Relaxed structures from a DFT study of these cases:
- an O vacancy with added 2 F near the interface of amorphous SiO2 on amorphous InGaZnO4
- an O vacancy near the interface of amorphous SiO2 on amorphous InGaZnO4

They can include metastable forms and reference structures, such as a clean host or a free molecule. Learned potentials proposed many of the starting structures, and made any amorphous part.

A periodic cell (F2Ga20In20O149Si35Zn20), relaxed in HSE06:
246
Lattice="11 0 0 0 11 0 0 0 26.3236" pbc="T T T"
O 6.853 4.535 -0.002
Si 9.304 10.071 0.112
O 7.614 9.955 0.18
O 6.679 1.896 0.415
O 9.727 0.54 0.459
O 4.595 3.771 0.529
O 1.542 7.472 0.54
Zn 8.823 2.151 0.59
Zn 0.432 5.761 0.595
Ga 6.266 0.15 0.72
O 2.177 10.496 0.806
F 2.129 2.495 0.891
In 5.386 5.79 0.923
O 9.519 6.027 0.987
O 6.651 7.44 1.117
O 9.984 9.021 1.174
In 8.61 7.572 1.885
Ga 0.902 8.663 1.948
Zn 3.012 3.879 2.038
In 1.909 0.955 2.248
O 9.053 3.203 2.192
O 1.05 4.707 2.209
O 6.034 10.759 2.48
O 4.331 5.385 2.694
Zn 4.613 9.359 2.753
Ga 10.694 3.572 2.877
O 2.706 8.43 2.858
O 10.947 7.442 3.107
O 0.745 10.209 3.13
O 5.991 2.812 3.201
O 0.439 1.97 3.334
O 3.508 10.897 3.388
O 3.132 2.5 3.472
Zn 7.856 2.466 3.473
O 8.156 8.53 3.663
Ga 5.561 4.483 3.818
Zn 3.66 6.965 3.776
O 7.019 5.589 3.939
Zn 0.788 5.871 3.931
Zn 7.402 10.282 3.857
In 5.028 1.18 4.035
Ga 2.23 9.805 4.181
O 8.547 0.818 4.254
O 5.135 8.187 4.288
O 10.357 4.486 4.515
In 10.627 0.596 4.676
In 9.937 8.144 4.791
Zn 6.836 7.374 4.873
O 2.413 6.102 4.953
Ga 2.553 2.171 5.201
O 6.159 10.864 5.276
O 1.727 0.529 5.414
In 8.413 4.917 5.388
O 4.758 4.552 5.473
O 7.29 3.147 5.606
O 2.629 8.981 5.733
O 10.549 9.813 5.73
O 8.586 6.93 5.841
O 4.249 1.851 5.926
Zn 5.055 9.297 5.998
O 0.183 6.99 6.11
O 10.098 1.838 6.325
O 1.863 3.533 6.279
Ga 3.147 4.952 6.306
In 7.922 1.237 6.372
Zn 10.867 3.629 6.356
Ga 1.881 7.502 6.542
Ga 5.643 3.506 6.761
O 6.232 7.938 6.981
O 9.444 4.768 7.298
In 1.999 10.463 7.272
O 2.989 6.355 7.466
Ga 10.007 6.607 7.517
O 8.178 10.498 7.46
O 6.124 1.819 7.62
Zn 10.041 9.805 7.609
O 4.242 10.135 7.584
Ga 4.496 0.956 7.67
O 6.583 4.896 7.694
O 3.988 3.868 7.913
Ga 7.526 8.841 7.911
O 2.732 1.243 8.192
O 1.577 8.601 8.194
O 9.214 8.107 8.267
Zn 10.35 1.635 8.36
Zn 5.699 6.614 8.406
O 8.477 2.216 8.461
Ga 2.382 3.002 8.467
O 0.31 10.962 8.463
Ga 7.96 4.017 8.616
O 0.549 3.239 8.749
O 0.362 6.146 8.789
Ga 6.798 1.478 9.416
In 2.289 6.955 9.416
O 4.349 7.63 9.511
O 6.846 9.121 9.615
O 5.017 0.705 9.691
Ga 10.78 4.667 9.667
In 4.748 9.609 9.736
Zn 4.817 4.071 9.836
O 6.614 3.298 9.94
O 8.947 4.88 9.937
Zn 0.911 9.635 10.004
O 3.105 3.007 10.261
O 6.303 6.138 10.44
O 3.5 5.546 10.579
O 7.655 0.717 10.847
O 2.85 10.114 10.76
In 8.34 9.691 10.919
O 10.298 10.343 10.873
In 3.147 1.111 11.016
O 1.385 7.986 11.1
Ga 7.938 5.832 11.226
O 0.536 4.963 11.328
Ga 4.785 6.727 11.323
O 9.771 2.492 11.449
Zn 2.369 4.276 11.536
O 8.984 7.267 11.683
In 7.744 2.646 11.823
Ga 10.588 0.886 11.874
O 1.286 1.575 12.008
O 4.755 8.483 12.064
O 5.728 2.499 12.363
In 0.131 6.901 12.356
Zn 10.569 3.829 12.619
O 7.606 4.624 12.579
In 2.7 8.908 12.737
O 7.577 9.481 12.831
O 3.618 1.134 13.08
O 4.579 5.708 13.079
O 9.937 0.033 13.441
O 2.201 6.854 13.387
O 2.472 4.169 13.468
Zn 8.514 7.893 13.543
Ga 5.761 9.193 13.531
Si 5.129 1.539 13.552
O 10.24 5.489 13.647
O 5.939 0.132 13.673
O 10.407 8.374 13.714
Zn 7.917 0.193 13.789
O 1.375 10.114 13.769
In 5.971 4.223 13.897
Si 3.131 5.622 13.901
In 1.922 2.063 14.009
O 8.242 2.093 14.017
O 10.874 2.686 14.151
Si 10.845 9.862 14.168
O 6.664 7.764 14.416
O 4.094 9.225 14.515
O 5.13 2.543 14.787
Si 9.484 2.545 14.98
Si 9.768 5.447 15.19
O 8.665 6.637 15.414
O 9.105 4.02 15.542
O 6.368 5.305 15.526
O 3.432 5.652 15.488
Si 7.019 6.729 15.627
O 10.375 10.014 15.729
O 2.109 1.998 15.98
O 0.052 5.69 16.119
Si 4.075 9.694 16.08
O 9.747 1.545 16.215
O 5.396 10.598 16.289
O 2.765 10.511 16.515
O 7.908 10.79 16.463
Si 9.517 0.012 16.662
Si 3.597 5.135 17.017
Si 2.482 0.992 17.147
O 4.381 3.748 17.071
O 6.679 7.393 17.055
O 4.25 8.451 17.078
Si 6.524 0.203 17.246
O 6.314 1.798 17.396
O 2.097 4.994 17.632
Si 0.583 5.555 17.623
Si 4.962 2.536 17.936
Si 5.284 7.504 17.87
O 3.797 1.419 18.008
O 4.472 6.121 17.966
O 1.287 0.904 18.229
O 0.558 7.062 18.227
O 9.924 10.784 18.196
O 10.59 4.603 18.484
O 6.5 10.554 18.726
Si 10.931 0.728 19.053
O 10.118 2.109 19.262
O 5.75 8.102 19.31
O 5.354 3.102 19.407
O 2.594 8.187 19.547
Si 10.356 3.619 19.743
Si 1.159 7.445 19.662
Si 5.883 9.626 19.886
O 4.358 10.002 20.297
O 0.256 0.063 20.478
O 3.143 4.035 20.469
O 1.382 6.072 20.459
O 0.174 8.432 20.475
O 0.663 3.584 20.674
Si 4.726 3.869 20.662
O 9.116 4.12 20.679
O 5.292 5.381 20.833
Si 3.336 8.872 20.818
Si 1.787 4.644 21.058
O 6.731 9.781 21.241
Si 0.615 9.749 21.325
O 4.066 7.693 21.673
O 2.191 9.609 21.684
O 5.023 3.037 22.01
Si 5.034 6.448 22.015
Si 8.837 3.973 22.264
O 6.497 6.992 22.386
O 7.583 3.01 22.539
O 1.888 4.902 22.642
O 10.848 9.806 22.726
F 2.299 1.867 22.823
Si 6.771 10.363 22.768
O 6.094 0.83 22.863
O 8.919 8.033 22.86
Si 6.143 2.427 22.986
O 10.172 3.453 23.003
O 8.526 5.411 22.993
O 8.354 10.6 23.074
Si 7.856 6.884 23.207
O 4.38 5.635 23.28
Si 9.449 9.473 23.411
Si 2.942 5.102 23.831
O 6.123 9.36 23.831
Si 2.283 2.183 24.368
O 5.793 2.875 24.507
Si 10.566 3.452 24.577
O 3.009 3.641 24.555
O 0.734 2.361 24.809
O 2.408 6.295 24.796
O 7.562 6.9 24.811
O 3.005 0.883 25.032
O 9.696 9.437 24.997
O 2.815 9.067 25.095
O 10.878 4.939 25.175
O 9.139 3.17 25.328
In 8.678 5.258 25.637
In 6.187 8.448 25.627
Si 2.753 7.566 25.744
Si 3.168 10.484 25.862
Si 5.909 3.207 26.083
O 4.306 7.301 26.23
O 4.773 10.313 26.304
